Relaxed structures: amorphous SiO2/HfO2 with an oxide layer of 50% Tc and 50% Zr

Each slab has the added oxide between SiO2 below and HfO2 above. Learned potentials melted, quenched and relaxed it. DFT then relaxed only its middle, for up to 12 steps.

A slab (Hf24O118Si24Tc4Zr4), relaxed in r2SCAN:
174
Lattice="10.5 0 0 0 10.5 0 0 0 31" pbc="T T F"
O 4.976 3.59 5.387
O 7.311 4.863 5.439
O 5.118 6.359 5.447
O 6.064 8.851 5.499
O 5.819 0.955 5.588
O 8.28 0.032 5.72
O 8.697 2.614 5.693
O 0.345 1.408 5.766
O 3.318 1.573 5.865
Si 5.746 4.946 5.903
Si 4.845 2.131 6.139
O 3.46 8.271 6.102
Si 6.719 10.214 6.124
O 9.864 5.05 6.197
Si 5.002 7.804 6.177
Si 9.296 1.217 6.269
Si 8.514 4.124 6.251
Si 1.825 1.175 6.443
O 1.703 10.051 6.449
O 1.164 7.209 6.654
Si 2.095 8.552 6.929
Si 0.31 5.913 7.228
O 5.679 4.941 7.536
O 5.481 2.404 7.649
O 1.847 2.175 7.731
O 7.958 3.794 7.747
O 5.318 7.782 7.777
O 6.62 9.999 7.761
O 9.252 0.925 7.899
O 1.253 4.799 7.961
Si 6.4 3.652 8.22
O 9.771 6.56 8.254
O 2.117 8.838 8.528
Si 1.799 3.466 8.71
Si 5.643 9.071 8.71
O 8.858 8.914 8.928
O 4.357 10.012 9.028
Si 8.894 0.028 9.216
O 3.228 3.923 9.404
Si 9.407 7.489 9.492
Si 2.881 9.737 9.656
O 6.532 3.638 9.791
O 0.906 2.886 9.954
O 7.576 0.534 10.058
O 6.055 8.435 10.14
O 2.399 0.68 10.236
O 10.11 0.152 10.288
O 8.285 6.644 10.284
O 0.171 7.654 10.522
O 2.814 8.661 10.846
Si 1.697 1.941 11.047
Si 3.465 4.277 11
O 2.992 5.849 11.189
Si 6.443 3.734 11.389
O 4.946 4.286 11.628
Si 7.224 0.737 11.659
O 2.703 3.031 11.743
Si 3.084 7.369 11.75
Si 5.946 8.453 11.774
Si 10.115 0.21 11.917
O 6.621 2.215 11.928
Si 8.086 6.329 11.859
O 7.517 4.809 11.999
O 6.225 10.026 12.142
O 0.765 1.312 12.215
Si 0.17 7.718 12.153
O 4.545 7.776 12.337
O 8.652 0.645 12.429
O 7.053 7.452 12.383
O 9.533 6.632 12.6
O 10.424 9.257 12.563
O 1.723 7.41 12.766
O 7.947 8.924 14.624
O 7.125 0.99 14.785
Zr 1.88 7.505 15.135
O 9.851 0.318 15.313
O 4.582 0.58 15.315
O 2.06 5.607 15.258
O 10.492 7.658 15.285
O 4.145 8.398 15.387
O 2.105 9.671 15.492
Tc 8.147 10.353 15.484
O 6.553 4.086 15.559
O 1.413 2.347 15.852
O 9.903 4.825 15.888
Tc 3.961 9.881 16.284
Hf 1.038 0.581 16.524
Zr 1.129 4.161 16.486
Zr 9.222 6.594 16.5
O 7.39 7.318 16.797
O 8.077 2.248 16.926
Tc 7.09 3.609 17.077
O 7.724 9.99 17.131
O 2.475 7.438 17.176
O 3.196 4.923 17.334
O 2.894 0.273 17.515
O 5.109 9.679 17.683
O 8.013 4.867 17.777
O 10.461 0.323 18.094
O 5.69 3.263 18.136
O 10.127 7.111 18.101
Tc 3.303 6.343 18.286
O 4.902 7.007 18.256
O 0.584 3.757 18.367
Zr 6.829 8.231 18.412
O 1.928 6.364 19.438
Hf 4.356 0.005 19.705
O 3.371 1.929 19.728
O 3.207 8.944 19.723
O 8.573 8.929 19.653
O 8.682 2.026 19.773
O 3.965 5.152 19.838
O 7.245 6.856 19.76
Hf 9.741 0.154 19.894
Hf 4.856 3.347 20.05
Hf 10.165 3.512 20.086
Hf 10.108 7.308 20.106
O 5.958 9.373 20.148
O 9.412 5.37 20.217
O 5.765 1.496 20.563
O 0.504 9.206 20.563
O 0.539 1.51 20.748
O 6.501 3.929 21.008
O 1.288 3.888 21.231
Hf 2.293 2.04 21.436
Hf 7.529 2.04 21.414
Hf 2.559 5.514 21.366
Hf 7.602 5.595 21.379
Hf 2.274 8.685 21.435
Hf 7.306 8.614 21.467
O 1.069 6.95 21.553
O 3.331 0.144 21.725
O 8.456 0.171 21.753
O 3.731 3.587 21.869
O 8.858 3.579 21.929
O 3.58 7.182 21.93
O 8.921 7.316 21.853
O 6.364 7.039 22.077
O 2.434 1.914 23.539
O 7.685 1.91 23.538
O 2.437 5.407 23.533
O 7.684 5.412 23.533
O 2.434 8.924 23.531
O 7.683 8.923 23.529
O 4.96 1.909 23.727
O 10.21 1.913 23.737
O 4.958 5.405 23.734
O 10.207 5.41 23.73
O 4.957 8.909 23.731
O 10.208 8.914 23.727
Hf 3.841 0.16 24.019
Hf 9.091 0.163 24.022
Hf 3.842 3.656 24.024
Hf 9.094 3.659 24.025
Hf 3.847 7.158 24.021
Hf 9.095 7.162 24.017
Hf 1.178 1.911 25.125
Hf 6.425 1.907 25.12
Hf 1.179 5.41 25.116
Hf 6.43 5.406 25.119
Hf 1.179 8.914 25.114
Hf 6.43 8.911 25.116
O 0.026 0.16 25.548
O 2.468 0.163 25.493
O 5.274 0.16 25.545
O 7.717 0.159 25.494
O 2.47 3.661 25.497
O 5.277 3.655 25.549
O 7.717 3.661 25.493
O 0.032 7.162 25.539
O 2.471 7.163 25.486
O 5.283 7.157 25.545
O 7.722 7.163 25.486
O 0.029 3.663 25.551

A slab (Hf24O118Si24Tc4Zr4), relaxed in r2SCAN:
174
Lattice="10.5 0 0 0 10.5 0 0 0 32" pbc="T T F"
O 4.485 0.013 5.375
O 4.401 7.62 5.438
O 4.502 2.638 5.921
O 2.312 8.982 6.015
Si 3.951 9.093 5.974
O 3.802 5.15 6.117
Si 5.057 1.201 6.372
O 6.688 1.162 6.537
O 2.048 3.235 6.749
Si 4.222 6.594 6.718
Si 3.596 3.694 6.765
O 0.42 6.954 7.152
Si 1.615 8.083 7.224
O 8.996 0.065 7.424
O 10.227 4.294 7.375
O 4.698 9.013 7.438
O 5.656 6.439 7.461
O 2.917 7.122 7.633
O 8.428 6.353 7.65
Si 0.862 3.185 7.849
Si 7.608 0.792 7.853
O 4.47 0.941 7.889
Si 9.959 5.845 7.891
O 0.477 1.61 8.032
O 0.916 9.347 8.025
Si 10.395 0.1 8.286
O 4.059 3.789 8.313
Si 6.963 6.134 8.353
O 6.933 4.547 8.643
Si 5.059 10.08 8.585
O 8.03 2.126 8.724
O 6.671 10.283 8.752
O 1.39 3.783 9.276
O 10.332 5.903 9.462
Si 7.24 3.268 9.557
O 6.7 6.964 9.703
O 5.827 2.595 9.816
Si 4.336 3.194 9.807
O 10.002 10.288 9.801
O 4.422 9.881 10.044
Si 0.708 4.876 10.361
O 3.674 1.847 10.459
O 4.212 4.389 10.891
O 7.843 3.657 10.995
Si 4.514 0.609 11.132
O 1.937 5.566 11.119
O 7.499 8.877 11.139
Si 6.934 7.342 11.255
Si 10.132 10.232 11.376
O 10.164 4.47 11.553
O 1.175 0.04 11.74
O 6.08 0.608 11.662
O 8.81 0.635 11.787
O 7.979 6.174 11.8
Si 8.605 4.671 12.001
Si 3.091 4.817 12
Si 7.415 10.274 11.98
O 5.644 7.518 12.218
O 9.878 8.848 12.231
O 3.716 0.294 12.473
O 2.509 3.52 12.758
Si 2.279 10.224 12.909
O 3.639 5.84 13.107
O 2.614 8.716 13.364
O 7.675 9.711 13.531
O 8.454 4.229 13.589
Si 9.03 8.834 13.607
Zr 4.319 7.563 13.73
O 6.789 2.085 13.899
O 1.717 0.706 14.104
O 8.733 7.273 14.08
Hf 2.1 2.821 14.561
O 0.2 3.397 14.56
O 4.126 2.133 14.735
O 0.98 6.721 14.811
O 10.09 9.09 14.819
Si 9.247 3.863 14.974
O 6.066 6.928 14.975
Tc 5.784 2.325 15.221
O 4.91 9.058 15.258
Tc 9.971 7.014 15.427
O 9.313 5.389 15.736
O 3.568 6.848 15.723
O 5.982 3.885 15.813
O 2.708 4.37 15.758
Zr 0.759 0.058 15.871
O 8.668 3.006 16.24
O 7.513 8.941 16.202
Tc 6.058 8.114 16.291
O 6.158 1.128 16.437
O 1.628 1.863 16.363
O 9.691 0.688 16.825
Tc 2.912 5.746 16.924
O 10.004 7.713 16.99
O 1.761 9.473 17.046
Si 9.177 2.041 17.546
O 1.219 5.522 17.519
O 6.542 6.773 17.513
O 3.717 0.923 17.8
O 5.181 9.049 17.784
O 4.148 5.137 17.882
O 2.65 7.324 18.066
Hf 1.976 2.03 18.357
O 10.397 2.716 18.435
Zr 5.649 0.688 18.471
O 7.938 1.54 18.497
Zr 3.163 9.383 18.487
Hf 0.616 7.19 18.882
O 9.415 6.002 18.985
Hf 7.378 5.782 19.073
O 1.558 0.449 19.398
O 5.626 2.439 19.364
O 2.866 3.322 19.483
O 8.095 3.975 19.652
O 9.838 8.672 19.823
O 4.364 10.403 19.92
O 1.935 8.549 19.992
O 5.768 5.162 20.269
O 1.14 6.038 20.4
O 7.145 7.223 20.382
O 6.907 0.007 20.515
Hf 7.565 2.222 20.474
Hf 10.085 4.46 20.48
Hf 4.454 3.604 20.615
O 4.313 8.011 20.891
Hf 8.197 8.858 21.005
Hf 0.734 9.998 20.972
O 9.294 2.59 21.42
Hf 2.476 7.224 21.537
O 3.66 5.399 21.707
Hf 5.5 6.61 21.706
Hf 5.079 9.878 21.689
O 6.17 2.736 21.814
O 9.243 5.508 21.797
O 9.374 10.243 21.847
O 0.982 3.864 21.978
O 3.708 2.778 22.323
O 1.01 8.43 22.302
O 1.098 0.923 22.395
O 6.385 8.493 22.447
O 3.575 10.438 22.706
O 8.813 7.856 22.761
Hf 10.394 2.487 23.145
Hf 2.548 4.211 23.317
O 3.484 7.548 23.266
Hf 9.959 6.07 23.61
O 6.014 6.18 23.605
Hf 5.267 2.5 23.699
Hf 9.905 9.462 23.74
O 6.069 0.461 23.773
O 1.524 5.831 23.918
Hf 2.428 0.74 24.152
O 9.617 4.165 24.199
Hf 7.29 7.783 24.234
O 9.576 0.997 24.295
O 1.675 2.668 24.325
O 4.309 4.292 24.427
O 7.097 2.872 24.49
O 1.142 9.795 24.456
O 0.056 7.706 24.704
Hf 2.147 7.864 24.708
O 8.353 6.205 24.94
O 8.232 9.463 24.851
O 4.144 1.483 24.976
Hf 7.865 1.121 25.411
Hf 4.951 6.005 25.45
O 3.264 9.597 25.408
Hf 5.183 10.048 25.39
Hf 7.99 4.248 25.625
O 5.749 8.076 25.56
O 3.197 6.737 25.952
O 6.336 5.007 26.424
O 8.588 2.592 26.529
O 6.423 0.429 26.58

A slab (Hf24O118Si24Tc4Zr4), relaxed in r2SCAN:
174
Lattice="10.5 0 0 0 10.5 0 0 0 31" pbc="T T F"
O 0.985 2.749 5.285
O 1.237 5.369 5.412
O 4.037 5.784 5.483
O 2.299 7.861 5.637
O 2.121 0.061 5.659
O 10.129 0.573 5.66
O 9.185 4.072 5.868
Si 1.067 1.28 5.995
O 7.373 2.01 6.047
Si 0.334 4.105 5.983
O 6.572 4.59 5.971
Si 2.515 6.272 5.96
O 6.233 7.219 6.031
O 8.583 8.67 5.965
Si 5.492 5.781 6.297
Si 7.741 3.559 6.499
Si 1.964 9.177 6.534
O 6.373 9.893 6.504
Si 9.562 9.841 6.573
Si 7.108 8.425 6.663
Si 7.122 0.737 7.063
O 0.416 9.106 7.085
O 8.574 0.166 7.59
O 1.441 1.63 7.563
O 0.587 4.054 7.583
O 2.531 6.176 7.578
O 5.068 5.57 7.858
O 2.905 9.26 7.86
O 3.155 3.699 8.128
O 7.752 3.458 8.155
O 7.347 8.009 8.223
O 6.284 1.317 8.319
Si 1.657 3.068 8.3
Si 3.575 5.255 8.412
Si 6.838 2.561 9.184
Si 2.403 9.261 9.424
O 9.357 9.218 9.527
O 1.349 0.006 9.723
Si 8.019 8.325 9.668
O 5.568 3.386 9.801
O 1.395 3.101 9.881
O 3.47 5.766 9.906
O 1.27 8.174 9.991
Si 0.235 9.447 10.342
O 7.661 1.913 10.451
O 6.874 9.088 10.526
O 3.655 9.159 10.451
O 8.52 7.049 10.608
Si 1 3.646 11.336
O 9.908 4.015 11.252
Si 5.666 3.773 11.386
O 7.126 4.519 11.44
Si 3.274 5.64 11.483
O 1.78 5.052 11.783
O 10.363 9.819 11.857
Si 7.281 1.72 12.047
O 4.44 4.618 11.97
Si 3.695 8.68 12.019
Si 8.56 4.147 12.135
Si 6.716 9.243 12.132
O 5.802 2.385 12.225
O 3.483 7.07 12.166
Si 8.775 7.092 12.219
O 1.52 2.528 12.375
O 7.284 0.205 12.565
O 5.177 9.063 12.566
O 10.266 7.415 12.788
O 7.648 8.092 12.816
O 8.316 2.704 12.861
O 2.54 9.352 12.924
O 8.721 5.58 12.953
Zr 0.731 9.558 13.644
Si 1.142 2.534 13.983
O 0.199 3.909 13.974
O 0.632 0.987 14.204
Zr 0.206 5.925 14.217
O 2.299 2.929 15.065
O 0.531 8.09 15.137
O 1.89 5.866 15.223
O 8.02 8.28 15.484
O 9.348 5.383 15.704
O 6.997 3.731 15.852
O 3.01 8.773 15.931
O 5.26 10.28 15.908
O 9.401 2.59 16.002
O 4.427 5.017 16.16
Tc 8.544 3.955 16.445
Hf 2.595 4.409 16.383
O 5.649 7.702 16.6
O 1.546 0.506 16.714
Tc 4.525 9.043 16.759
Zr 1.498 7.544 16.943
Tc 8.03 7.656 17.035
O 7.268 6.085 17.309
O 9.666 7.384 17.363
O 1.174 3.103 17.634
O 1.273 5.626 17.679
Hf 5.107 5.78 17.813
Tc 1.869 1.536 17.984
O 3.587 7.244 18.006
O 3.592 1.743 18.066
O 8.546 3.974 18.187
O 7.488 8.854 18.219
O 1.059 8.645 18.443
O 4.32 9.645 18.364
O 3.451 4.534 18.498
O 5.913 4.208 18.92
O 1.169 0.745 19.341
Hf 1.59 4.936 19.562
O 5.715 6.96 19.712
O 8.968 1.936 19.792
Hf 4.286 3.094 19.794
O 5.951 1.852 19.88
Hf 7.507 3.233 19.935
O 9.165 7.675 20.102
Hf 3.82 8.083 20.059
O 2.257 2.912 20.158
O 2.131 6.767 20.181
Hf 7.234 8.458 20.299
O 10.323 4.926 20.399
Hf 0.706 8.424 20.432
O 5.404 9.417 20.675
O 2.555 9.493 20.755
O 7.562 4.829 21.161
O 7.741 10.117 21.23
O 4.485 4.312 21.304
Hf 1.986 0.988 21.373
O 0.196 10.116 21.36
Hf 5.875 0.669 21.507
Hf 9.254 1.009 21.482
Hf 9.223 6.133 21.484
Zr 5.662 5.833 21.556
O 3.977 1.532 21.659
O 4.225 7.257 21.875
O 7.365 7.284 21.949
O 0.436 2.087 22.017
O 7.435 2.107 21.959
O 0.299 7.284 22.039
O 2.192 0.825 23.621
O 5.701 0.829 23.618
O 9.202 0.828 23.614
O 2.19 6.077 23.622
O 5.699 6.082 23.618
O 9.197 6.081 23.625
O 2.195 3.349 23.82
O 5.698 3.353 23.811
O 9.196 3.356 23.812
O 2.205 8.602 23.817
O 5.704 8.605 23.809
O 9.207 8.603 23.817
Hf 0.444 2.235 24.104
Hf 3.948 2.238 24.106
Hf 7.449 2.237 24.1
Hf 0.454 7.486 24.111
Hf 3.954 7.489 24.104
Hf 7.454 7.488 24.105
Hf 2.196 4.821 25.206
Hf 5.699 4.823 25.2
Hf 9.196 4.822 25.206
Hf 2.205 10.071 25.206
Hf 5.707 10.071 25.201
Hf 9.207 10.074 25.201
O 0.448 0.86 25.575
O 3.95 0.862 25.574
O 7.458 0.862 25.569
O 0.442 3.669 25.632
O 3.95 3.673 25.631
O 7.446 3.672 25.628
O 0.448 6.11 25.583
O 3.946 6.113 25.572
O 7.445 6.114 25.578
O 0.459 8.918 25.638
O 3.96 8.921 25.632
O 7.454 8.921 25.63

A slab (Hf24O118Si24Tc4Zr4), relaxed in r2SCAN:
174
Lattice="10.5 0 0 0 10.5 0 0 0 31" pbc="T T F"
O 5.09 1.649 5.34
O 3.092 10.142 5.323
O 2.459 2.173 5.356
O 7.808 2.2 5.605
O 2.63 7.328 5.63
Si 3.602 1.123 5.826
O 10.441 2.784 5.92
O 6.095 4.151 5.867
O 2.141 4.635 6.014
O 9.418 0.23 6.084
Si 6.279 2.517 6.057
O 0.182 6.115 6.076
Si 3.26 8.761 6.173
Si 1.507 3.139 6.252
Si 9.194 1.832 6.382
Si 1.749 6.162 6.406
O 4.846 8.746 6.397
O 8.343 5.433 6.513
O 9.32 8.074 6.64
O 6.265 6.781 6.812
Si 6.777 5.261 6.857
O 7.219 9.412 6.935
Si 9.443 6.507 7.012
Si 8.832 9.543 7.036
Si 6.088 8.315 7.303
O 3.617 1.126 7.456
O 6.202 2.205 7.656
O 2.619 8.9 7.651
O 1.699 2.822 7.847
O 8.988 1.961 8.007
O 1.749 6.509 8.013
O 6.53 4.688 8.357
Si 3.077 2.262 8.483
O 9.324 9.931 8.535
O 4.138 3.494 8.584
O 9.465 6.393 8.643
Si 5.746 3.326 8.734
Si 2.61 7.685 8.725
O 5.972 8.357 8.935
O 3.969 6.852 9.039
Si 9.214 0.897 9.216
O 2.951 1.581 9.922
Si 5.174 7.392 9.968
O 0.05 1.231 10.073
O 2.195 8.485 10.069
O 6.064 2.815 10.207
Si 9.856 5.98 10.2
O 8.013 0.838 10.318
O 0.628 5.064 10.342
O 6.072 6.226 10.556
O 8.496 5.268 10.841
O 10.108 7.374 11.138
O 4.509 8.133 11.268
Si 3.033 8.78 11.438
Si 3.07 1.413 11.504
Si 7.109 5.564 11.593
Si 0.244 0.964 11.66
Si 5.794 2.834 11.785
O 3.332 10.331 11.799
Si 7.98 0.845 11.941
O 0.28 9.852 11.88
O 4.243 2.384 12.102
O 1.604 1.698 12.161
Si 0.393 8.276 12.216
O 6.308 4.299 12.279
O 9.411 1.466 12.452
O 6.736 1.72 12.471
O 2.008 8.074 12.517
O 7.8 9.859 12.553
O 7.42 6.627 12.776
O 10.131 8.013 13.69
Zr 7.825 8.268 13.666
O 2.98 4.237 14.338
O 9.485 5.322 14.491
O 1.266 0.396 14.636
O 6.169 8.204 14.741
O 7.873 3.108 14.782
O 3.706 9.731 14.786
O 4.816 6.065 15.308
O 2.037 6.64 15.412
Tc 3.246 5.388 15.498
Zr 10.297 7.03 15.542
Tc 2.6 0.165 15.613
O 10.372 2.947 15.619
Tc 9.038 3.987 15.578
O 8.441 7.696 15.725
O 3.343 1.672 16.041
Hf 6.524 7.097 16.29
O 7.911 0.322 16.416
O 7.537 5.259 16.354
O 10.421 5.429 16.761
O 3.3 4.625 17.088
O 2.086 9.748 17.082
O 5.491 1.234 17.379
O 6.176 8.919 17.396
O 8.749 3.373 17.511
O 0.18 8.031 17.472
Tc 6.736 0.063 17.577
O 1.617 2.464 17.842
O 10.306 0.264 18.04
O 5.632 6.145 17.959
Si 0.742 9.451 18.066
Zr 3.627 2.453 18.155
Hf 7.243 4.7 18.318
Hf 10.341 2.279 18.46
O 5.34 3.681 18.71
Hf 0.152 5.927 18.656
O 8.638 6.116 18.966
O 2.146 6.347 19.018
O 7.359 0.278 19.235
O 3.465 0.817 19.23
Zr 4.117 5.505 19.213
O 0.281 4.133 19.563
O 1.327 9.269 19.577
O 3.049 3.712 19.77
O 6.874 7.698 19.82
O 7.727 3.642 19.922
O 3.982 7.312 20.349
O 0.251 1.763 20.422
O 0.084 6.935 20.482
Hf 2.019 7.366 20.846
Hf 8.622 7.383 20.756
O 5.328 5.286 20.905
O 9.549 9.427 21.018
Hf 3.788 0.43 21.082
O 5.347 1.69 21.093
Hf 1.542 3.622 21.058
Hf 6.335 3.502 21.191
O 5.175 9.529 21.21
Hf 0.585 10.458 21.211
Hf 6.923 0.194 21.268
Hf 5.757 7.407 21.334
O 2.219 5.475 21.705
O 2.371 9.293 21.749
O 2.453 1.88 21.776
O 7.715 1.939 21.848
O 7.724 5.928 21.78
O 7.446 8.821 21.901
O 1.108 0.285 23.392
O 6.357 0.28 23.404
O 1.103 3.78 23.393
O 6.353 3.775 23.406
O 1.105 7.282 23.394
O 6.354 7.271 23.405
O 3.637 0.279 23.588
O 8.885 0.278 23.598
O 3.633 3.784 23.59
O 8.88 3.775 23.606
O 3.634 7.282 23.59
O 8.883 7.277 23.601
Hf 2.519 2.031 23.871
Hf 7.768 2.025 23.893
Hf 2.518 5.532 23.874
Hf 7.768 5.526 23.892
Hf 2.52 9.032 23.874
Hf 7.772 9.027 23.888
Hf 5.103 0.278 24.985
Hf 10.361 0.279 24.983
Hf 5.101 3.779 24.986
Hf 10.36 3.776 24.985
Hf 5.102 7.278 24.986
Hf 10.358 7.278 24.984
O 1.156 2.031 25.35
O 1.154 9.034 25.349
O 3.956 2.03 25.401
O 6.398 2.025 25.365
O 9.213 2.025 25.418
O 1.154 5.529 25.351
O 3.956 5.532 25.406
O 6.399 5.524 25.365
O 9.214 5.529 25.414
O 3.955 9.03 25.409
O 6.398 9.028 25.355
O 9.212 9.029 25.414

A slab (Hf24O118Si24Tc4Zr4), relaxed in r2SCAN:
174
Lattice="10.5 0 0 0 10.5 0 0 0 31" pbc="T T F"
O 4.387 8.602 5.323
O 2.157 7.042 5.463
O 7.006 9.18 5.489
O 1.742 9.541 5.542
O 4.971 0.527 5.734
O 9.665 8.575 5.751
Si 2.89 8.423 5.899
Si 5.517 9.542 6.04
O 10.315 5.756 6.143
O 5.868 2.868 6.178
O 2.182 4.626 6.203
O 7.888 6.806 6.247
O 10.125 0.453 6.271
O 8.047 4.34 6.348
Si 8.16 8.385 6.322
Si 1.388 6 6.441
Si 0.329 9.527 6.361
O 3.144 2.26 6.486
Si 4.702 1.822 6.645
O 0.4 2.81 6.662
Si 8.85 5.644 6.812
Si 1.938 3.24 6.966
Si 7.188 3.207 7.07
Si 9.874 1.693 7.243
O 8.286 2.009 7.225
O 3.113 8.473 7.516
O 5.635 9.435 7.653
O 8.072 8.752 7.916
O 0.643 9.047 7.899
O 1.496 6.551 7.972
O 4.987 1.571 8.237
O 8.966 5.626 8.435
Si 1.843 8.073 8.44
O 6.578 3.609 8.539
O 1.97 3.516 8.551
O 10.328 1.296 8.728
Si 6.776 9.222 8.78
Si 5.501 2.679 9.345
O 7.367 10.402 9.732
O 5.795 8.382 9.813
O 4.205 3.443 9.946
Si 2.585 3.487 10.027
Si 8.965 5.514 10.033
O 1.896 7.916 9.999
Si 0.551 1.214 10.215
O 7.69 6.451 10.429
O 8.798 3.958 10.456
O 6.252 2.035 10.623
O 1.84 2.162 10.566
O 1.208 10.283 10.56
O 2.203 4.784 10.933
O 10.289 6.011 10.921
Si 6.78 0.588 11.091
O 9.833 1.644 11.203
Si 1.907 8.967 11.23
Si 5.099 8.72 11.253
O 3.521 8.897 11.514
Si 9.337 3.099 11.74
O 5.59 10.192 11.684
Si 0.905 5.152 11.839
Si 7.01 6.5 11.898
O 6.323 4.987 12.051
O 5.797 7.55 12.169
O 7.791 0.663 12.331
O 0.22 3.762 12.265
O 1.034 8.518 12.465
O 8.208 6.648 12.925
O 8.337 3.23 12.986
O 1.106 5.924 13.241
Zr 9.983 7.523 13.33
O 5.657 2.504 13.495
Tc 6.034 4.127 13.628
O 9.06 9.258 13.626
Si 8.283 0.115 13.755
O 4.638 4.895 14.141
O 6.82 10.246 14.603
O 8.949 1.188 14.716
O 4.508 8.688 14.842
O 7.192 4.465 14.871
Zr 8.956 3.152 15.052
O 10.012 6.823 15.133
O 6.917 7.539 15.323
Zr 1.079 5.757 15.536
Tc 6.032 8.925 15.482
O 0.233 3.749 15.594
O 2.177 7.324 15.962
O 3.004 4.582 16.221
O 9.356 9.091 16.771
O 5.658 4.084 16.892
O 8.482 3.12 16.959
O 4.585 6.691 16.964
O 10.497 1.038 17.119
O 5.803 9.378 17.204
Tc 4.292 5.003 17.27
O 3.032 10.242 17.284
Hf 3.048 8.333 17.401
O 0.592 5.408 17.544
O 7.814 0.562 17.816
Tc 9.407 10.412 17.796
O 1.961 2.497 17.884
Hf 0.188 3.299 17.854
O 5.196 1.835 18.13
Hf 7.044 2.607 18.504
Hf 3.369 1.289 18.56
O 7.086 7.561 18.585
O 1.846 7.865 18.85
Si 5.975 8.681 18.763
O 3.78 4.774 18.905
O 4.463 8.19 19.038
O 9.462 2.358 19.231
O 6.892 4.37 19.276
Hf 0.869 6.139 19.42
O 9.861 9.782 19.389
O 0.644 4.15 19.759
O 6.575 9.624 19.923
O 9.771 6.875 20.148
O 3.171 10.274 20.092
O 6.828 2.084 20.432
O 3.214 2.398 20.379
Zr 7.948 7.518 20.436
O 2.498 6.199 20.762
Hf 3.166 8.236 20.792
Hf 10.16 2.687 21.117
Hf 6.769 4.211 21.25
Hf 3.044 4.271 21.215
O 6.921 6.193 21.247
O 0.956 1.057 21.357
Hf 6.858 0.382 21.525
Hf 10.244 9.986 21.491
O 8.874 0.991 21.596
Hf 3.144 0.866 21.746
O 1.487 8.864 21.84
O 8.568 3.643 21.91
O 4.876 3.893 21.889
O 4.666 8.568 21.904
O 8.412 8.942 21.854
O 5.041 0.97 22.014
O 1.431 3.505 22.017
O 3.178 4.849 23.572
O 6.68 4.846 23.571
O 10.178 4.849 23.571
O 3.185 10.095 23.567
O 6.679 10.098 23.57
O 10.186 10.1 23.567
O 3.181 2.321 23.758
O 6.677 2.321 23.762
O 10.179 2.324 23.765
O 3.179 7.57 23.768
O 6.683 7.568 23.759
O 10.175 7.572 23.765
Hf 1.43 3.439 24.051
Hf 4.928 3.441 24.053
Hf 8.427 3.438 24.053
Hf 1.428 8.686 24.05
Hf 4.932 8.686 24.052
Hf 8.428 8.688 24.05
Hf 3.182 0.851 25.149
Hf 6.678 0.853 25.153
Hf 10.181 0.851 25.151
Hf 3.176 6.1 25.158
Hf 6.679 6.102 25.155
Hf 10.174 6.101 25.156
O 1.427 4.805 25.527
O 4.926 4.808 25.528
O 8.427 4.808 25.526
O 1.433 10.055 25.522
O 4.933 10.058 25.524
O 8.433 10.061 25.518
O 1.433 1.997 25.574
O 4.927 2.002 25.581
O 8.427 2.001 25.58
O 1.423 7.247 25.58
O 4.932 7.249 25.579
O 8.425 7.253 25.586
